Relaxed surfaces of Sc6Pt5Ge (P2/m)

Miller indices refer to the conventional cell with roughly a = 4.8 Å, b = 6.4 Å, c = 7.4 Å, beta = 107.8°. A slab's termination, or an adsorbate's site, needn't be the most stable one. Unless it was free, the lattice is the bulk crystal's, which may come from another functional.

A (001) slab (2 Ge, 10 Pt and 12 Sc atoms), relaxed in RPBE with the first 12 atoms held:
24
Lattice="4.79 0 0 0 6.5655 0 0 0 26.8756" pbc="T T F"
Sc 2.255 1.64 6.312
Sc 2.255 4.925 6.312
Pt 4.651 0 6.501
Pt 4.652 3.283 6.508
Pt 2.256 0 8.636
Pt 2.237 3.283 8.628
Sc 4.647 1.631 8.653
Sc 4.647 4.934 8.653
Pt 4.657 0 11.053
Sc 2.262 1.615 11.053
Ge 4.657 3.283 11.053
Sc 2.262 4.951 11.053
Pt 2.074 3.283 13.31
Pt 2.186 0 13.433
Sc 4.585 1.633 13.456
Sc 4.585 4.932 13.456
Pt 4.655 0 15.805
Sc 2.278 1.65 15.773
Pt 0.022 3.283 15.835
Sc 2.278 4.916 15.773
Pt 2.218 0 17.893
Sc 4.586 1.662 18.112
Sc 4.586 4.903 18.112
Ge 2.15 3.283 18.48

A (001) slab (2 Ge, 10 Pt and 12 Sc atoms), relaxed in RPBE with the first 12 atoms held:
24
Lattice="4.79 0 0 0 6.5655 0 0 0 26.8756" pbc="T T F"
Ge 2.107 3.283 5.891
Sc 4.544 1.662 6.254
Sc 4.544 4.904 6.254
Pt 2.173 0 6.472
Pt 4.766 3.283 8.525
Pt 4.616 0 8.568
Sc 2.237 1.651 8.594
Sc 2.237 4.915 8.594
Pt 2.12 0 10.926
Sc 4.544 1.634 10.91
Sc 4.544 4.932 10.91
Pt 2.014 3.283 11.053
Pt 4.666 0 13.278
Sc 2.249 1.618 13.335
Ge 4.666 3.283 13.276
Sc 2.249 4.947 13.335
Pt 2.235 0 15.748
Sc 4.628 1.633 15.702
Pt 2.217 3.283 15.748
Sc 4.628 4.932 15.702
Pt 4.635 0 17.857
Pt 4.637 3.283 17.85
Sc 2.239 1.641 18.062
Sc 2.239 4.925 18.062

A (001) slab with CO added as an adsorbate (1 C, 4 Ge, 1 O, 20 Pt and 24 Sc atoms), relaxed in RPBE with the first 24 atoms held:
50
Lattice="4.79 6.5655 0 -4.79 6.5655 0 0 0 26.8756" pbc="T T F"
Ge 2.107 3.283 5.891
Ge 2.107 9.848 5.891
Sc -0.246 1.662 6.254
Sc -0.246 4.904 6.254
Sc -0.246 8.227 6.254
Sc -0.246 11.469 6.254
Pt -2.618 6.565 6.472
Pt 2.173 6.565 6.472
Pt -0.024 3.283 8.525
Pt -0.024 9.848 8.525
Sc -2.553 4.915 8.594
Sc 2.237 4.915 8.594
Pt -0.174 6.565 8.568
Pt 4.616 6.565 8.568
Sc -2.553 8.216 8.594
Sc 2.237 8.216 8.594
Sc -0.246 1.634 10.91
Sc -0.246 4.932 10.91
Pt -2.67 6.565 10.926
Pt 2.12 6.565 10.926
Sc -0.246 8.199 10.91
Sc -0.246 11.497 10.91
Pt 2.014 3.283 11.053
Pt 2.014 9.848 11.053
Ge -0.154 3.289 13.272
Sc 2.23 4.946 13.334
Sc -2.566 4.952 13.338
Pt 4.626 6.542 13.269
Pt -0.153 6.565 13.263
Sc -2.559 8.187 13.334
Sc 2.227 8.174 13.333
Ge -0.14 9.854 13.3
Sc -0.168 1.625 15.674
Pt 2.247 3.29 15.662
Sc -0.162 4.936 15.69
Pt -2.565 6.551 15.708
Pt 2.223 6.564 15.741
Sc -0.175 8.198 15.706
Pt 2.144 9.828 15.695
Sc -0.199 11.498 15.731
Pt -0.217 3.277 17.792
Pt -0.183 6.562 17.822
Pt 4.622 6.607 17.821
Sc -2.549 4.927 18.026
Sc 2.273 8.208 18.04
Pt 0.034 9.842 17.968
Sc -2.556 8.234 18.097
Sc 2.128 4.945 18.254
C -1.527 9.783 19.322
O 3.007 4.217 20.066

A (001) slab with CO added as an adsorbate (1 C, 4 Ge, 1 O, 20 Pt and 24 Sc atoms), relaxed in RPBE with the first 24 atoms held:
50
Lattice="4.79 6.5655 0 -4.79 6.5655 0 0 0 26.8756" pbc="T T F"
Ge 2.107 3.283 5.891
Ge 2.107 9.848 5.891
Sc -0.246 1.662 6.254
Sc -0.246 4.904 6.254
Sc -0.246 8.227 6.254
Sc -0.246 11.469 6.254
Pt -2.618 6.565 6.472
Pt 2.173 6.565 6.472
Pt -0.024 3.283 8.525
Pt -0.024 9.848 8.525
Sc -2.553 4.915 8.594
Sc 2.237 4.915 8.594
Pt -0.174 6.565 8.568
Pt 4.616 6.565 8.568
Sc -2.553 8.216 8.594
Sc 2.237 8.216 8.594
Sc -0.246 1.634 10.91
Sc -0.246 4.932 10.91
Pt -2.67 6.565 10.926
Pt 2.12 6.565 10.926
Sc -0.246 8.199 10.91
Sc -0.246 11.497 10.91
Pt 2.014 3.283 11.053
Pt 2.014 9.848 11.053
Pt -0.099 6.614 13.201
Ge -0.126 3.236 13.312
Sc 2.233 4.94 13.321
Sc -2.564 4.96 13.326
Pt 4.68 6.683 13.331
Sc 2.254 8.181 13.349
Ge -0.119 9.812 13.253
Sc -2.539 8.182 13.365
Sc -0.238 4.986 15.624
Sc -0.232 11.46 15.62
Pt 2.167 6.597 15.73
Sc -0.225 8.202 15.713
Pt 2.159 9.816 15.712
Sc -0.197 1.636 15.807
Pt 2.09 3.27 15.756
Pt -2.692 6.581 15.801
Pt -0.202 9.84 17.845
Pt -0.245 3.561 17.898
Pt 4.526 6.267 17.909
Pt -0.211 6.573 17.853
Sc -2.632 4.916 18.033
Sc 2.147 4.936 18.019
Sc 2.21 8.21 18.107
Sc -2.535 8.217 18.208
C -0.257 1.634 18.771
O 0.746 1.609 19.639

A (001) slab with CO added as an adsorbate (1 C, 4 Ge, 1 O, 20 Pt and 24 Sc atoms), relaxed in RPBE with the first 24 atoms held:
50
Lattice="4.79 6.5655 0 -4.79 6.5655 0 0 0 26.8756" pbc="T T F"
Ge 2.107 3.283 5.891
Ge 2.107 9.848 5.891
Sc -0.246 1.662 6.254
Sc -0.246 4.904 6.254
Sc -0.246 8.227 6.254
Sc -0.246 11.469 6.254
Pt -2.618 6.565 6.472
Pt 2.173 6.565 6.472
Pt -0.024 3.283 8.525
Pt -0.024 9.848 8.525
Sc -2.553 4.915 8.594
Sc 2.237 4.915 8.594
Pt -0.174 6.565 8.568
Pt 4.616 6.565 8.568
Sc -2.553 8.216 8.594
Sc 2.237 8.216 8.594
Sc -0.246 1.634 10.91
Sc -0.246 4.932 10.91
Pt -2.67 6.565 10.926
Pt 2.12 6.565 10.926
Sc -0.246 8.199 10.91
Sc -0.246 11.497 10.91
Pt 2.014 3.283 11.053
Pt 2.014 9.848 11.053
Ge -0.134 3.283 13.226
Sc -2.554 4.938 13.342
Sc 2.239 4.938 13.341
Pt -0.145 6.565 13.27
Pt 4.645 6.566 13.27
Sc -2.551 8.193 13.341
Sc 2.236 8.193 13.342
Ge -0.137 9.848 13.286
Sc -0.163 1.673 15.678
Sc -0.163 4.893 15.678
Pt -2.559 6.564 15.709
Pt 2.231 6.567 15.709
Sc -0.17 8.174 15.686
Sc -0.17 11.523 15.686
Pt 2.362 3.283 15.917
Pt 2.072 9.848 15.9
Pt -0.166 6.549 17.822
Pt 4.624 6.582 17.822
Pt -0.163 3.283 17.863
Sc -2.518 4.953 18.061
Sc 2.189 4.962 18.067
Sc -2.601 8.169 18.067
Sc 2.272 8.178 18.061
Pt -0.163 9.848 18.103
C -0.189 9.848 19.995
O -0.195 9.848 21.165
